Relaxed structures from a DFT study of F on O's site in amorphous In-Ga oxide (In:Ga = 1:5)

They can include metastable forms and reference structures, such as a clean host or a free molecule. Learned potentials proposed many of the starting structures, and made any amorphous part.

A periodic cell (FGa60In12O107, charge +1), relaxed in r2SCAN:
180
Lattice="13.0567 0 0 0 13.0567 0 0 0 13.0567" pbc="T T T"
O 5.149 10.628 0.082
O 12.505 10.302 0.18
Ga 11.653 1.061 0.275
Ga 9.616 5.257 0.404
In 1.096 11.588 0.394
O 12.809 2.454 0.473
O 1.948 0.486 0.574
O 6.028 5.54 0.576
In 7.104 10.303 0.639
Ga 6.566 1.298 0.7
O 4.769 0.462 0.917
Ga 12.214 4.159 0.859
O 12.837 7.457 0.903
O 9.842 8.661 0.954
Ga 2.331 4.055 1.182
O 3.337 5.544 1.204
O 0.672 4.868 1.545
Ga 3.001 8.771 1.536
O 10.754 0.288 1.609
Ga 9.555 11.863 1.561
Ga 3.196 1.076 1.772
O 8.645 6.171 1.833
O 4.56 7.856 1.849
In 11.653 9.226 1.832
O 2.271 10.4 1.759
O 10.691 4.451 1.851
O 7.789 12.02 2.071
Ga 6.814 5.524 2.237
O 3.073 2.802 2.297
O 7.315 9.028 2.29
Ga 0.52 6.618 2.357
Ga 8.827 7.94 2.351
O 6.774 1.546 2.502
O 2.065 7.591 2.636
O 0.278 11.851 2.583
O 10.682 10.961 2.651
O 7.703 4.025 2.897
Ga 3.431 6.348 2.883
Ga 5.794 8.331 3.136
Ga 11.736 12.545 3.169
O 5.197 4.582 3.333
Ga 1.152 10.371 3.265
O 2.704 0.344 3.449
O 12.987 8.961 3.404
Ga 7.102 12.995 3.449
In 9.595 4.488 3.575
O 6.643 6.752 3.638
O 10.111 8.068 3.624
O 12.638 1.269 3.656
Ga 6.338 3.036 3.688
O 2.356 4.975 3.664
O 5.479 12.214 3.805
O 12.963 6.221 4.049
Ga 3.484 3.542 4.158
O 4.859 9.414 4.24
Ga 1.27 1.149 4.379
O 4.785 2.126 4.395
Ga 4.266 0.394 4.455
O 4.084 7.004 4.493
O 9.779 2.608 4.582
O 2.235 10.241 4.674
O 10.785 12.927 4.721
Ga 0.856 4.586 4.772
Ga 11.446 1.901 4.946
O 1.829 2.82 4.918
Ga 5.394 5.744 4.921
O 12.175 3.819 5.039
Ga 12.925 7.835 5.045
O 7.735 0.561 5.067
Ga 3.292 8.592 5.307
Ga 10.009 8.782 5.275
Ga 5.116 10.91 5.253
O 6.933 3.301 5.503
O 9.609 5.357 5.486
Ga 8.398 2.194 5.716
O 9.199 10.379 5.675
O 4.345 4.398 5.761
O 1.563 7.864 5.805
O 11.768 9.137 5.78
O 1.035 0.063 5.901
O 4.151 12.533 6.008
O 6.729 10.965 6.114
Ga 10.053 11.974 6.078
Ga 11.311 4.942 6.283
O 6.464 6.27 6.354
In 2.218 11.416 6.408
O 1.572 4.982 6.52
O 8.787 7.959 6.502
O 3.875 9.979 6.5
Ga 8.312 6.136 6.6
O 12.065 6.599 6.618
Ga 5.3 3.092 6.706
O 11.535 1.411 6.762
Ga 7.819 9.624 6.936
In 6.921 12.829 6.943
Ga 2.006 6.682 7.142
O 3.593 2.341 7.199
O 3.718 7.323 7.176
Ga 0.121 0.741 7.355
Ga 2.243 3.516 7.412
Ga 12.11 9.991 7.408
O 8.939 12.783 7.376
O 6.037 1.512 7.491
O 8.888 2.438 7.526
Ga 5.494 7.265 7.593
O 0.819 10.306 7.585
O 11.114 11.521 7.602
O 6.225 8.936 7.686
O 0.83 2.416 7.84
O 11.301 4.152 7.902
Ga 10.705 2.472 8.107
O 8.357 5.142 8.171
In 4.152 0.662 8.279
O 5.884 3.966 8.346
In 4.543 10.147 8.426
O 2.958 12.032 8.364
Ga 12.105 6.962 8.451
O 8.809 10.157 8.508
Ga 7.654 3.381 8.576
O 11.386 8.694 8.559
O 5.629 12.072 8.553
O 0.916 6.711 8.696
Ga 9.53 11.854 8.858
O 0.349 12.92 8.927
O 2.524 4.252 9.233
O 5.689 6.854 9.361
Ga 9.735 8.857 9.419
In 1.495 11.026 9.471
O 11.659 1.764 9.586
Ga 0.259 2.6 9.566
O 10.96 6.292 9.738
O 3.002 9.597 9.739
Ga 5.498 5.089 9.763
O 8.249 7.821 9.815
Ga 1.406 5.528 10.034
O 4.328 1.907 10.098
In 8.816 5.835 10.098
O 8.023 12.183 10.131
O 7.53 2.259 10.159
Ga 6.324 11.672 10.202
O 0.003 4.29 10.286
O 5.724 9.951 10.295
Ga 12.193 12.894 10.319
O 9.735 3.793 10.354
O 10.393 12.475 10.433
O 1.582 1.929 10.645
O 12.824 11.072 10.575
Ga 11.335 4.721 10.657
Ga 6.558 8.242 10.658
Ga 3.133 3.195 10.785
O 7.035 4.906 10.794
Ga 5.926 1.665 10.93
O 0.031 8.203 11.091
O 10.337 9.287 11.134
O 4.386 4.624 11.163
O 5.607 12.894 11.416
Ga 12.136 9.665 11.511
Ga 8.807 2.657 11.551
In 3.86 9.528 11.624
O 1.908 6.067 11.691
O 5.073 7.82 11.719
Ga 8.925 12.586 11.659
O 2.803 11.453 12.041
O 12.803 0.265 12.117
F 10.426 1.745 12.102
O 9.213 6.486 12.112
O 7.555 8.945 12.166
Ga 9.264 8.308 12.303
Ga 1.198 1.716 12.445
Ga 0.924 7.482 12.45
O 8.049 0.979 12.525
Ga 6.69 4.329 12.502
O 11.298 4.857 12.498
In 4.07 6.284 12.535
O 5.933 2.599 12.574
O 2.449 3.146 12.63
Ga 4.351 12.233 12.708
O 2.585 8.32 12.857
O 8.452 3.825 12.956
O 8.994 11.303 12.951

A periodic cell (FGa60In12O107, charge +1), relaxed in HSE06:
180
Lattice="13.0567 0 0 0 13.0567 0 0 0 13.0567" pbc="T T T"
O 5.197 10.636 0.068
O 12.547 10.312 0.175
Ga 11.648 1.066 0.273
Ga 9.607 5.259 0.411
In 1.137 11.578 0.436
O 12.795 2.458 0.483
O 1.924 0.495 0.577
O 6.018 5.532 0.577
In 7.129 10.296 0.645
Ga 6.568 1.313 0.7
O 4.769 0.478 0.916
Ga 12.201 4.157 0.881
O 12.855 7.468 0.903
O 9.866 8.651 0.955
Ga 2.33 4.071 1.175
O 3.329 5.564 1.189
O 0.665 4.872 1.541
Ga 2.998 8.76 1.537
O 10.766 0.282 1.608
Ga 9.564 11.867 1.56
Ga 3.187 1.093 1.754
O 8.623 6.182 1.813
In 11.675 9.236 1.81
O 2.28 10.387 1.789
O 10.68 4.464 1.868
O 4.555 7.865 1.869
O 7.811 12.004 2.087
Ga 6.808 5.528 2.237
O 3.074 2.814 2.275
Ga 8.835 7.939 2.345
O 7.32 9.022 2.285
Ga 0.52 6.616 2.356
O 6.795 1.544 2.498
O 2.061 7.584 2.629
O 10.701 10.956 2.626
O 0.287 11.834 2.605
O 7.698 4.034 2.905
Ga 3.429 6.352 2.882
Ga 5.798 8.339 3.139
Ga 11.742 12.533 3.172
O 5.2 4.578 3.329
Ga 1.154 10.352 3.284
O 2.708 0.357 3.428
O 12.978 8.956 3.401
Ga 7.116 12.992 3.446
In 9.583 4.46 3.583
O 6.623 6.75 3.635
O 10.086 8.054 3.638
O 12.639 1.254 3.664
Ga 6.334 3.034 3.687
O 2.363 4.97 3.654
O 5.498 12.207 3.801
O 12.976 6.218 4.049
Ga 3.49 3.538 4.146
O 4.876 9.398 4.272
Ga 4.272 0.38 4.425
Ga 1.277 1.145 4.371
O 4.78 2.113 4.36
O 4.069 6.998 4.499
O 9.783 2.6 4.596
O 2.235 10.225 4.689
O 10.789 12.906 4.722
Ga 0.868 4.578 4.769
Ga 11.453 1.897 4.942
O 1.833 2.817 4.893
Ga 5.387 5.745 4.915
O 12.183 3.816 5.034
Ga 12.924 7.827 5.044
O 7.745 0.543 5.07
Ga 3.297 8.585 5.329
Ga 9.995 8.775 5.278
Ga 5.114 10.908 5.257
O 6.931 3.269 5.499
O 9.602 5.347 5.478
Ga 8.397 2.174 5.72
O 4.363 4.381 5.745
O 9.184 10.368 5.678
O 1.556 7.862 5.814
O 11.757 9.116 5.782
O 1.05 0.074 5.899
O 4.138 12.509 5.966
O 6.714 10.959 6.142
Ga 10.039 11.961 6.073
Ga 11.308 4.937 6.267
O 6.46 6.264 6.353
In 2.223 11.421 6.398
O 1.591 4.976 6.515
O 8.777 7.951 6.504
O 3.87 9.978 6.518
Ga 8.309 6.132 6.596
O 12.064 6.585 6.616
Ga 5.305 3.088 6.71
O 11.55 1.411 6.752
Ga 7.815 9.615 6.947
In 6.915 12.82 6.943
Ga 2 6.677 7.14
O 3.593 2.359 7.217
O 3.715 7.316 7.177
Ga 0.136 0.753 7.348
Ga 2.241 3.522 7.434
Ga 12.1 9.982 7.4
O 8.927 12.769 7.373
O 6.004 1.481 7.466
O 8.888 2.432 7.528
Ga 5.491 7.258 7.594
O 0.803 10.329 7.569
O 11.093 11.5 7.593
O 6.22 8.927 7.692
O 0.827 2.425 7.85
O 11.285 4.148 7.879
Ga 10.713 2.467 8.088
O 8.361 5.152 8.177
In 4.144 0.675 8.284
O 5.906 3.948 8.349
O 2.925 12.082 8.335
Ga 12.097 6.949 8.443
In 4.557 10.149 8.424
O 8.814 10.145 8.513
Ga 7.682 3.395 8.587
O 11.383 8.682 8.552
O 5.606 12.071 8.561
O 0.908 6.698 8.691
Ga 9.523 11.846 8.851
O 0.324 12.933 8.921
O 2.509 4.253 9.248
O 5.692 6.84 9.357
Ga 9.743 8.857 9.43
In 1.481 11.054 9.434
O 11.648 1.778 9.578
Ga 0.245 2.608 9.57
O 10.959 6.285 9.735
O 3.016 9.675 9.748
Ga 5.513 5.08 9.76
O 8.257 7.825 9.836
Ga 1.393 5.53 10.04
O 4.327 1.911 10.102
In 8.816 5.843 10.101
O 8.015 12.169 10.13
O 7.529 2.269 10.163
Ga 6.314 11.677 10.202
O 13.044 4.299 10.287
O 5.733 9.951 10.297
Ga 12.18 12.902 10.318
O 9.726 3.812 10.371
O 10.38 12.481 10.422
O 12.831 11.086 10.562
O 1.568 1.944 10.65
Ga 11.326 4.732 10.681
Ga 6.563 8.25 10.674
Ga 3.127 3.195 10.788
O 7.04 4.909 10.799
Ga 5.926 1.672 10.931
O 0.038 8.215 11.098
O 10.356 9.283 11.14
O 4.387 4.628 11.151
O 5.605 12.904 11.408
Ga 12.156 9.683 11.507
Ga 8.799 2.667 11.553
In 3.866 9.543 11.627
O 1.915 6.088 11.681
O 5.059 7.825 11.707
Ga 8.913 12.588 11.651
O 12.783 0.297 12.098
F 10.406 1.748 12.115
O 9.234 6.484 12.107
O 2.833 11.45 12.101
O 7.568 8.93 12.184
Ga 9.279 8.302 12.306
Ga 1.18 1.722 12.446
Ga 0.937 7.499 12.45
O 8.036 0.979 12.518
Ga 6.69 4.335 12.504
O 11.291 4.849 12.518
In 4.072 6.278 12.518
O 5.94 2.606 12.571
O 2.434 3.154 12.626
Ga 4.387 12.232 12.723
O 2.588 8.346 12.853
O 8.446 3.828 12.96
O 8.988 11.319 12.953

A periodic cell (FGa60In12O107, charge -1), relaxed in r2SCAN:
180
Lattice="13.0567 0 0 0 13.0567 0 0 0 13.0567" pbc="T T T"
O 12.495 10.252 0.136
O 5.173 10.635 0.124
O 12.622 2.273 0.327
In 1.052 11.598 0.258
Ga 9.591 5.293 0.398
O 1.935 0.464 0.537
O 5.923 5.676 0.622
In 7.154 10.353 0.601
Ga 6.426 1.516 0.779
Ga 12.094 3.946 0.811
O 4.732 0.496 0.926
O 12.809 7.429 0.898
O 9.865 8.646 0.951
Ga 2.27 4.016 1.172
O 3.237 5.535 1.192
O 0.558 4.706 1.541
Ga 2.868 8.745 1.509
Ga 9.564 11.904 1.544
O 10.751 0.31 1.604
O 2.224 10.408 1.693
Ga 3.135 1.061 1.756
O 10.642 4.456 1.847
O 8.622 6.212 1.836
In 11.672 9.246 1.814
O 4.453 7.888 1.863
O 7.82 12.024 2.135
Ga 6.814 5.578 2.214
O 3.031 2.787 2.312
Ga 0.45 6.458 2.286
Ga 8.824 7.981 2.341
O 7.289 9.031 2.252
O 0.301 11.922 2.544
O 6.684 1.606 2.58
O 1.947 7.53 2.579
O 10.703 10.96 2.617
O 7.645 4.085 2.939
Ga 3.355 6.35 2.869
Ga 5.754 8.359 3.084
Ga 11.738 12.61 3.065
Ga 1.184 10.481 3.252
O 5.101 4.572 3.36
O 13.008 9.079 3.395
Ga 7.097 13.024 3.446
O 2.704 0.347 3.463
In 9.57 4.509 3.569
O 6.559 6.766 3.622
O 10.104 8.03 3.623
O 12.648 1.308 3.672
Ga 6.286 3.09 3.739
O 2.274 4.969 3.66
O 5.474 12.222 3.79
O 12.907 6.229 4.022
Ga 3.441 3.561 4.16
O 4.924 9.384 4.319
Ga 1.267 1.155 4.389
Ga 4.275 0.409 4.454
O 4.75 2.155 4.499
O 4.001 7.006 4.47
O 9.752 2.627 4.578
O 10.75 12.955 4.633
O 2.28 10.28 4.659
Ga 0.804 4.578 4.798
Ga 11.409 1.877 4.933
Ga 5.326 5.773 4.913
Ga 12.977 7.89 4.907
O 1.818 2.818 4.967
O 7.677 0.626 5.075
O 12.139 3.818 5.06
Ga 10.017 8.71 5.287
Ga 5.148 10.932 5.261
Ga 3.317 8.602 5.363
O 6.903 3.366 5.536
O 9.565 5.336 5.5
O 9.195 10.326 5.613
Ga 8.371 2.248 5.714
O 4.271 4.432 5.784
O 1.548 7.873 5.779
O 11.782 9.056 5.764
O 1.051 0.052 5.898
Ga 10.074 11.931 5.963
O 4.203 12.549 6.012
O 6.746 11.023 6.15
Ga 11.261 4.912 6.325
O 6.417 6.304 6.332
In 2.291 11.457 6.417
O 1.54 4.967 6.537
O 8.781 7.925 6.511
O 3.908 10.011 6.542
Ga 8.259 6.106 6.612
O 11.511 1.375 6.748
Ga 5.227 3.122 6.704
O 12.031 6.54 6.664
Ga 7.837 9.631 6.902
In 6.966 12.901 6.968
Ga 1.968 6.68 7.117
O 3.688 7.343 7.097
Ga 0.098 0.713 7.34
O 3.58 2.305 7.266
Ga 12.186 9.956 7.349
O 8.998 12.741 7.304
Ga 2.206 3.48 7.426
O 11.191 11.481 7.409
O 8.838 2.392 7.533
O 6.113 1.626 7.556
Ga 5.456 7.311 7.571
O 6.246 8.955 7.648
O 0.904 10.261 7.556
O 0.775 2.397 7.847
O 11.228 4.08 7.919
Ga 10.654 2.398 8.117
O 8.27 5.078 8.158
O 5.767 4.037 8.336
In 4.706 10.27 8.445
O 3.108 12.044 8.398
In 4.253 0.729 8.462
Ga 7.496 3.297 8.526
Ga 12.095 6.957 8.462
O 8.818 10.14 8.474
O 11.424 8.719 8.554
O 5.804 12.172 8.635
O 0.921 6.712 8.697
Ga 9.618 11.802 8.761
O 0.431 12.81 8.842
O 2.488 4.218 9.239
O 5.605 6.923 9.336
Ga 9.744 8.835 9.401
In 1.659 10.94 9.427
O 11.624 1.66 9.58
Ga 0.187 2.587 9.577
O 10.912 6.297 9.712
O 3.179 9.556 9.71
Ga 5.413 5.154 9.756
O 8.243 7.803 9.765
Ga 1.37 5.494 10.027
In 8.76 5.794 10.076
O 4.388 1.93 10.235
O 7.458 2.397 10.191
O 10.711 11.962 10.213
O 8.284 12.323 10.208
O 12.988 4.291 10.261
O 5.886 10.03 10.306
Ga 6.588 11.741 10.278
Ga 12.363 12.721 10.274
O 9.706 3.83 10.451
O 1.539 1.927 10.632
Ga 11.29 4.778 10.73
Ga 6.582 8.254 10.657
O 0.104 10.976 10.71
Ga 3.113 3.18 10.834
O 6.917 5.072 10.824
Ga 6.015 1.662 11.146
O 13.019 8.094 11.056
O 10.357 9.255 11.112
O 4.29 4.706 11.157
O 5.599 12.862 11.39
Ga 12.163 9.625 11.454
In 3.929 9.564 11.646
Ga 8.697 2.735 11.667
O 1.847 6.023 11.695
O 5.085 7.843 11.721
Ga 9.483 12.604 11.657
O 12.849 0.173 12.034
O 2.862 11.447 12.018
O 9.221 6.498 12.077
O 7.573 8.911 12.173
Ga 9.287 8.305 12.3
Ga 1.079 1.67 12.437
Ga 0.867 7.435 12.436
O 7.692 1.212 12.496
Ga 6.528 4.462 12.505
In 3.985 6.35 12.542
O 2.366 3.109 12.635
O 11.34 4.991 12.551
F 10.234 2.479 12.738
O 5.668 2.797 12.678
Ga 4.394 12.242 12.711
O 2.554 8.295 12.802
Ga 11.256 0.876 12.943
O 8.266 4.01 12.987
O 8.952 11.312 12.953

A periodic cell (FGa60In12O107, charge -1), relaxed in HSE06:
180
Lattice="13.0567 0 0 0 13.0567 0 0 0 13.0567" pbc="T T T"
O 12.539 10.255 0.129
O 5.207 10.644 0.111
O 12.609 2.278 0.327
In 1.081 11.601 0.306
Ga 9.584 5.294 0.408
O 1.917 0.477 0.542
O 5.92 5.669 0.621
In 7.166 10.346 0.613
Ga 6.417 1.531 0.776
Ga 12.086 3.945 0.827
O 4.727 0.511 0.922
O 12.83 7.434 0.901
O 9.887 8.636 0.957
Ga 2.271 4.033 1.163
O 3.234 5.554 1.18
O 0.556 4.71 1.538
Ga 2.872 8.734 1.511
Ga 9.571 11.906 1.541
O 10.76 0.303 1.607
Ga 3.128 1.084 1.741
O 2.226 10.39 1.717
O 8.606 6.221 1.822
In 11.691 9.255 1.792
O 10.63 4.454 1.862
O 4.455 7.892 1.876
O 7.838 12.017 2.146
Ga 6.811 5.584 2.216
O 3.034 2.804 2.293
Ga 0.457 6.459 2.29
Ga 8.829 7.98 2.338
O 7.292 9.028 2.253
O 6.701 1.612 2.572
O 1.952 7.526 2.579
O 10.719 10.955 2.594
O 0.305 11.902 2.56
O 7.642 4.095 2.95
Ga 3.36 6.351 2.87
Ga 5.756 8.363 3.09
Ga 11.742 12.6 3.066
Ga 1.177 10.453 3.263
O 2.702 0.363 3.44
O 5.109 4.576 3.357
O 12.994 9.063 3.393
Ga 7.11 13.03 3.44
In 9.562 4.476 3.578
O 6.548 6.768 3.621
O 10.078 8.023 3.638
O 12.649 1.292 3.679
Ga 6.282 3.089 3.739
O 2.285 4.969 3.659
O 5.494 12.227 3.784
O 12.921 6.224 4.024
Ga 3.446 3.558 4.155
O 4.914 9.386 4.315
Ga 4.275 0.399 4.422
Ga 1.271 1.152 4.383
O 4.742 2.144 4.46
O 4 7.006 4.476
O 9.754 2.619 4.604
O 10.758 12.939 4.636
O 2.266 10.257 4.671
Ga 0.815 4.569 4.797
Ga 11.411 1.865 4.931
O 1.818 2.818 4.937
Ga 5.323 5.772 4.913
Ga 12.971 7.878 4.914
O 7.697 0.605 5.074
O 12.147 3.814 5.057
Ga 10.006 8.721 5.284
Ga 5.137 10.929 5.251
Ga 3.309 8.598 5.37
O 6.9 3.333 5.533
O 9.559 5.332 5.491
O 9.182 10.33 5.616
Ga 8.363 2.226 5.727
O 4.298 4.413 5.774
O 1.54 7.868 5.789
O 11.773 9.043 5.767
O 1.064 0.064 5.901
Ga 10.063 11.929 5.964
O 4.166 12.511 5.954
O 6.728 11.007 6.155
Ga 11.259 4.908 6.309
O 6.419 6.299 6.334
In 2.288 11.453 6.403
O 1.559 4.962 6.533
O 8.772 7.932 6.505
Ga 8.262 6.119 6.601
O 3.901 10 6.55
O 11.523 1.371 6.742
Ga 5.239 3.107 6.715
O 12.028 6.53 6.665
Ga 7.829 9.624 6.909
In 6.959 12.874 6.96
Ga 1.964 6.675 7.119
O 3.685 7.329 7.106
Ga 0.116 0.728 7.338
O 3.572 2.331 7.288
Ga 12.174 9.952 7.345
O 8.985 12.739 7.304
O 11.169 11.465 7.405
O 6.036 1.548 7.494
O 8.829 2.399 7.544
Ga 2.201 3.492 7.457
O 0.887 10.287 7.544
Ga 5.453 7.306 7.574
O 6.238 8.949 7.656
O 0.767 2.413 7.857
O 11.208 4.077 7.897
Ga 10.663 2.393 8.1
O 8.297 5.127 8.172
O 5.82 4.004 8.342
In 4.707 10.272 8.44
O 3.094 12.07 8.37
In 4.245 0.735 8.455
Ga 12.087 6.948 8.458
O 11.418 8.71 8.549
O 8.821 10.136 8.471
Ga 7.577 3.373 8.57
O 5.794 12.152 8.634
O 0.911 6.698 8.694
Ga 9.607 11.802 8.757
O 0.421 12.832 8.845
O 2.474 4.223 9.258
O 5.619 6.9 9.33
Ga 9.752 8.851 9.413
In 1.651 10.964 9.395
O 11.613 1.678 9.573
Ga 0.175 2.592 9.585
O 10.917 6.294 9.719
O 3.184 9.618 9.721
Ga 5.433 5.138 9.75
O 8.251 7.824 9.794
Ga 1.355 5.497 10.036
In 8.769 5.828 10.1
O 4.385 1.931 10.23
O 7.466 2.4 10.19
O 10.703 11.978 10.198
O 8.277 12.302 10.214
O 12.973 4.298 10.264
O 5.887 10.029 10.31
Ga 6.577 11.743 10.275
Ga 12.359 12.717 10.276
O 9.685 3.857 10.459
O 1.525 1.941 10.64
Ga 11.28 4.781 10.746
Ga 6.585 8.271 10.675
O 0.097 10.975 10.67
Ga 3.11 3.179 10.838
O 6.934 5.058 10.82
Ga 6.015 1.671 11.14
O 4.298 4.709 11.144
O 13.03 8.097 11.067
O 10.377 9.256 11.121
O 5.595 12.872 11.382
Ga 12.188 9.63 11.451
In 3.929 9.574 11.65
Ga 8.686 2.742 11.67
O 1.856 6.038 11.69
O 5.07 7.847 11.705
Ga 9.482 12.587 11.655
O 12.84 0.178 12.029
O 9.238 6.508 12.086
O 2.877 11.442 12.074
O 7.579 8.902 12.195
Ga 9.298 8.313 12.307
Ga 1.063 1.675 12.438
Ga 0.883 7.445 12.44
O 7.672 1.228 12.495
Ga 6.532 4.466 12.505
In 3.989 6.346 12.527
O 2.357 3.115 12.631
O 11.326 4.979 12.567
F 10.227 2.466 12.711
O 5.669 2.806 12.668
Ga 4.419 12.244 12.718
O 2.565 8.305 12.803
Ga 11.252 0.867 12.942
O 8.264 4.013 12.991
O 8.946 11.304 12.963
